Relaxed structures from a DFT study of cyclo[CCCHCHCHCH] adsorbed on Mo(110)

They can include metastable forms and reference structures, such as a clean host or a free molecule. Learned potentials proposed many of the starting structures, and made any amorphous part.

A slab (C6H4Mo64), relaxed in rev-vdW-DF2 with the first 32 atoms held:
74
Lattice="10.9074 0 0 -3.6358 10.2836 0 0 0 25" pbc="T T F"
Mo 0 0 6
Mo 2.727 0 6
Mo 5.454 0 6
Mo 8.181 0 6
Mo -0.909 2.571 6
Mo 1.818 2.571 6
Mo 4.545 2.571 6
Mo 7.272 2.571 6
Mo -1.818 5.142 6
Mo 0.909 5.142 6
Mo 3.636 5.142 6
Mo 6.363 5.142 6
Mo -2.727 7.713 6
Mo 0 7.713 6
Mo 2.727 7.713 6
Mo 5.454 7.713 6
Mo 0.909 1.285 8.226
Mo 3.636 1.285 8.226
Mo 6.363 1.285 8.226
Mo 9.089 1.285 8.226
Mo 0 3.856 8.226
Mo 2.727 3.856 8.226
Mo 5.454 3.856 8.226
Mo 8.181 3.856 8.226
Mo -0.909 6.427 8.226
Mo 1.818 6.427 8.226
Mo 4.545 6.427 8.226
Mo 7.272 6.427 8.226
Mo -1.818 8.998 8.226
Mo 0.909 8.998 8.226
Mo 3.636 8.998 8.226
Mo 6.363 8.998 8.226
Mo 0.013 0.019 10.446
Mo 3.623 5.123 10.446
Mo 2.727 0 10.463
Mo 5.452 0.001 10.452
Mo -0.909 2.571 10.463
Mo 1.818 2.571 10.464
Mo 4.545 2.571 10.463
Mo 7.272 2.571 10.455
Mo -1.816 5.14 10.452
Mo 0.909 5.142 10.463
Mo 6.354 5.145 10.474
Mo 0 7.713 10.455
Mo 2.733 7.706 10.474
Mo 5.454 7.713 10.473
Mo 8.175 7.72 10.474
Mo 4.553 10.28 10.474
Mo 0.899 1.27 12.599
Mo 3.627 1.291 12.597
Mo 6.368 1.282 12.593
Mo 9.077 1.295 12.601
Mo 5.465 3.845 12.6
Mo 0.008 3.85 12.597
Mo 2.736 3.87 12.599
Mo 8.175 3.858 12.593
Mo -0.913 6.431 12.593
Mo 1.804 6.434 12.6
Mo 7.291 6.413 12.641
Mo -1.804 8.99 12.6
Mo 0.913 8.994 12.593
Mo 3.617 9.011 12.642
Mo 4.536 6.414 12.658
Mo 6.37 9.009 12.659
C 6.047 7.292 14.229
C 4.859 8.128 14.231
H 7.496 6.26 15.511
C 6.603 6.894 15.494
C 4.299 8.515 15.497
H 3.401 9.141 15.517
C 6.03 7.291 16.678
C 4.869 8.107 16.679
H 6.468 6.974 17.625
H 4.424 8.41 17.629

A slab (C6H4Mo64), relaxed in rev-vdW-DF2 with the first 32 atoms held:
74
Lattice="10.9074 0 0 -3.6358 10.2836 0 0 0 25" pbc="T T F"
Mo 0 0 6
Mo 2.727 0 6
Mo 5.454 0 6
Mo 8.181 0 6
Mo -0.909 2.571 6
Mo 1.818 2.571 6
Mo 4.545 2.571 6
Mo 7.272 2.571 6
Mo -1.818 5.142 6
Mo 0.909 5.142 6
Mo 3.636 5.142 6
Mo 6.363 5.142 6
Mo -2.727 7.713 6
Mo 0 7.713 6
Mo 2.727 7.713 6
Mo 5.454 7.713 6
Mo 0.909 1.285 8.226
Mo 3.636 1.285 8.226
Mo 6.363 1.285 8.226
Mo 9.089 1.285 8.226
Mo 0 3.856 8.226
Mo 2.727 3.856 8.226
Mo 5.454 3.856 8.226
Mo 8.181 3.856 8.226
Mo -0.909 6.427 8.226
Mo 1.818 6.427 8.226
Mo 4.545 6.427 8.226
Mo 7.272 6.427 8.226
Mo -1.818 8.998 8.226
Mo 0.909 8.998 8.226
Mo 3.636 8.998 8.226
Mo 6.363 8.998 8.226
Mo -0.001 0.003 10.447
Mo 1.813 2.578 10.44
Mo 3.639 5.142 10.447
Mo 5.462 7.71 10.44
Mo 8.156 0.024 10.488
Mo -0.903 2.572 10.465
Mo 4.575 2.556 10.489
Mo 7.266 2.564 10.475
Mo 0.908 5.14 10.457
Mo 6.361 5.149 10.466
Mo 9.088 5.14 10.465
Mo -0.008 7.702 10.452
Mo 2.72 7.71 10.466
Mo 8.18 7.712 10.457
Mo -0.909 10.275 10.466
Mo 1.816 10.28 10.482
Mo 0.913 1.292 12.607
Mo 3.563 1.327 12.597
Mo 9.14 1.305 12.588
Mo 0.014 3.857 12.603
Mo 2.714 3.885 12.586
Mo 5.456 3.913 12.588
Mo 8.202 3.886 12.586
Mo -0.895 6.447 12.596
Mo 1.817 6.414 12.588
Mo 4.55 6.433 12.607
Mo 7.268 6.442 12.603
Mo 3.696 8.942 12.596
Mo -1.829 8.993 12.589
Mo 6.392 8.996 12.586
Mo 0.909 8.997 12.694
Mo 6.456 1.42 13.052
C 4.798 0.319 14.186
C 2.347 9.778 14.186
C 4.816 1.573 14.87
C 3.513 10.229 14.881
H 3.897 2.14 15.066
H 4.362 9.564 15.078
C 7.241 1.319 15.261
C 6.073 2.137 15.251
H 8.174 1.708 15.672
H 6.114 3.149 15.657

A slab (C6H4Mo64), relaxed in rev-vdW-DF2 with the first 32 atoms held:
74
Lattice="10.9074 0 0 -3.6358 10.2836 0 0 0 25" pbc="T T F"
Mo 0 0 6
Mo 2.727 0 6
Mo 5.454 0 6
Mo 8.181 0 6
Mo -0.909 2.571 6
Mo 1.818 2.571 6
Mo 4.545 2.571 6
Mo 7.272 2.571 6
Mo -1.818 5.142 6
Mo 0.909 5.142 6
Mo 3.636 5.142 6
Mo 6.363 5.142 6
Mo -2.727 7.713 6
Mo 0 7.713 6
Mo 2.727 7.713 6
Mo 5.454 7.713 6
Mo 0.909 1.285 8.226
Mo 3.636 1.285 8.226
Mo 6.363 1.285 8.226
Mo 9.089 1.285 8.226
Mo 0 3.856 8.226
Mo 2.727 3.856 8.226
Mo 5.454 3.856 8.226
Mo 8.181 3.856 8.226
Mo -0.909 6.427 8.226
Mo 1.818 6.427 8.226
Mo 4.545 6.427 8.226
Mo 7.272 6.427 8.226
Mo -1.818 8.998 8.226
Mo 0.909 8.998 8.226
Mo 3.636 8.998 8.226
Mo 6.363 8.998 8.226
Mo 1.818 2.573 10.446
Mo 3.629 5.144 10.444
Mo 6.348 5.111 10.434
Mo 5.455 7.714 10.45
Mo 2.724 0.018 10.46
Mo 5.458 0.004 10.465
Mo 4.538 2.567 10.464
Mo 7.271 2.553 10.454
Mo 9.996 2.57 10.471
Mo 9.074 5.135 10.491
Mo 0.883 5.162 10.476
Mo -2.704 7.704 10.502
Mo -0.004 7.723 10.463
Mo 2.733 7.711 10.454
Mo -3.631 10.282 10.456
Mo 4.552 10.278 10.458
Mo 0.918 1.272 12.611
Mo 3.628 1.302 12.606
Mo 6.38 1.314 12.595
Mo 9.091 1.258 12.597
Mo -0.009 3.796 12.625
Mo 2.707 3.848 12.591
Mo 5.444 3.854 12.575
Mo 1.885 6.413 12.594
Mo 4.528 6.438 12.612
Mo 7.171 6.48 12.634
Mo 0.943 9.04 12.559
Mo 3.646 8.989 12.602
Mo 6.323 9.044 12.632
Mo -1.856 9.059 12.641
Mo 8.185 3.861 12.698
Mo -0.79 6.597 12.836
C 8.402 5.464 14.099
C -1.192 4.867 14.179
C 7.992 6.719 14.717
C -1.716 7.598 14.745
C -0.207 5.633 14.926
H -1.847 8.672 14.999
C -0.454 7.016 15.127
H 0.744 5.198 15.242
H 7.238 6.762 15.512
H 0.345 7.65 15.521

A slab (C6H4Mo64), relaxed in rev-vdW-DF2 with the first 32 atoms held:
74
Lattice="10.9074 0 0 -3.6358 10.2836 0 0 0 25" pbc="T T F"
Mo 0 0 6
Mo 2.727 0 6
Mo 5.454 0 6
Mo 8.181 0 6
Mo -0.909 2.571 6
Mo 1.818 2.571 6
Mo 4.545 2.571 6
Mo 7.272 2.571 6
Mo -1.818 5.142 6
Mo 0.909 5.142 6
Mo 3.636 5.142 6
Mo 6.363 5.142 6
Mo -2.727 7.713 6
Mo 0 7.713 6
Mo 2.727 7.713 6
Mo 5.454 7.713 6
Mo 0.909 1.285 8.226
Mo 3.636 1.285 8.226
Mo 6.363 1.285 8.226
Mo 9.089 1.285 8.226
Mo 0 3.856 8.226
Mo 2.727 3.856 8.226
Mo 5.454 3.856 8.226
Mo 8.181 3.856 8.226
Mo -0.909 6.427 8.226
Mo 1.818 6.427 8.226
Mo 4.545 6.427 8.226
Mo 7.272 6.427 8.226
Mo -1.818 8.998 8.226
Mo 0.909 8.998 8.226
Mo 3.636 8.998 8.226
Mo 6.363 8.998 8.226
Mo 7.26 2.551 10.433
Mo 0.921 5.151 10.446
Mo -2.718 7.727 10.442
Mo 0.021 7.739 10.438
Mo 2.721 0.012 10.464
Mo 10.901 0.001 10.453
Mo -0.907 2.565 10.493
Mo 1.801 2.581 10.476
Mo 4.529 2.585 10.462
Mo 3.639 5.139 10.456
Mo 6.372 5.14 10.494
Mo -1.794 5.165 10.459
Mo 2.74 7.709 10.467
Mo 5.461 7.708 10.469
Mo 1.812 10.277 10.465
Mo 4.556 10.268 10.461
Mo 6.317 1.245 12.537
Mo 9.139 1.232 12.648
Mo 0.923 1.261 12.636
Mo 3.626 1.282 12.607
Mo 8.143 3.682 12.585
Mo 2.723 3.853 12.622
Mo 5.423 3.892 12.642
Mo -0.927 6.388 12.607
Mo 1.834 6.418 12.587
Mo 4.483 6.446 12.621
Mo -1.84 8.996 12.575
Mo 0.892 8.966 12.583
Mo 3.635 9.004 12.617
Mo 6.364 8.975 12.624
Mo 7.181 6.475 12.741
Mo 0.08 3.838 12.781
C 8.664 5.51 14.021
C 7.388 4.915 14.283
C 8.754 2.883 14.641
C -0.953 5.061 14.616
C 7.438 3.558 14.733
C -0.893 3.638 14.859
H 8.767 1.836 15.005
H 6.57 3.018 15.133
H -0.372 5.718 15.272
H -0.193 3.268 15.617

A slab (C6H4Mo64), relaxed in rev-vdW-DF2 with the first 32 atoms held:
74
Lattice="10.9074 0 0 -3.6358 10.2836 0 0 0 25" pbc="T T F"
Mo 0 0 6
Mo 2.727 0 6
Mo 5.454 0 6
Mo 8.181 0 6
Mo -0.909 2.571 6
Mo 1.818 2.571 6
Mo 4.545 2.571 6
Mo 7.272 2.571 6
Mo -1.818 5.142 6
Mo 0.909 5.142 6
Mo 3.636 5.142 6
Mo 6.363 5.142 6
Mo -2.727 7.713 6
Mo 0 7.713 6
Mo 2.727 7.713 6
Mo 5.454 7.713 6
Mo 0.909 1.285 8.226
Mo 3.636 1.285 8.226
Mo 6.363 1.285 8.226
Mo 9.089 1.285 8.226
Mo 0 3.856 8.226
Mo 2.727 3.856 8.226
Mo 5.454 3.856 8.226
Mo 8.181 3.856 8.226
Mo -0.909 6.427 8.226
Mo 1.818 6.427 8.226
Mo 4.545 6.427 8.226
Mo 7.272 6.427 8.226
Mo -1.818 8.998 8.226
Mo 0.909 8.998 8.226
Mo 3.636 8.998 8.226
Mo 6.363 8.998 8.226
Mo 9.981 2.582 10.448
Mo 1.835 10.273 10.448
Mo 1.825 2.575 10.49
Mo 4.55 2.576 10.459
Mo 7.272 2.574 10.451
Mo 0.911 5.142 10.472
Mo 3.634 5.147 10.457
Mo 6.363 5.145 10.467
Mo -1.819 5.151 10.453
Mo -2.725 7.708 10.457
Mo -0.003 7.714 10.473
Mo 2.728 7.704 10.454
Mo 5.454 7.71 10.467
Mo -0.916 10.28 10.49
Mo 4.545 10.281 10.451
Mo 7.267 10.279 10.459
Mo 3.778 1.205 12.642
Mo 6.369 1.278 12.608
Mo 9.084 1.294 12.608
Mo 0.767 1.367 12.643
Mo -0.087 3.908 12.602
Mo 5.462 3.852 12.584
Mo 8.178 3.867 12.607
Mo 1.826 6.383 12.608
Mo 4.519 6.398 12.594
Mo -0.917 6.473 12.609
Mo 7.298 6.458 12.594
Mo 0.995 8.948 12.603
Mo 3.638 8.989 12.606
Mo 6.355 9.004 12.585
Mo 2.681 3.763 12.668
Mo -1.771 9.095 12.669
C 2.189 0.559 14.165
C 2.355 2.018 14.16
C 2.432 2.701 15.425
H 2.562 3.79 15.448
C -1.515 10.174 15.44
H -1.647 9.086 15.475
C 2.204 0.595 16.614
C 2.359 2.008 16.608
H 2.146 0.065 17.566
H 2.426 2.547 17.554
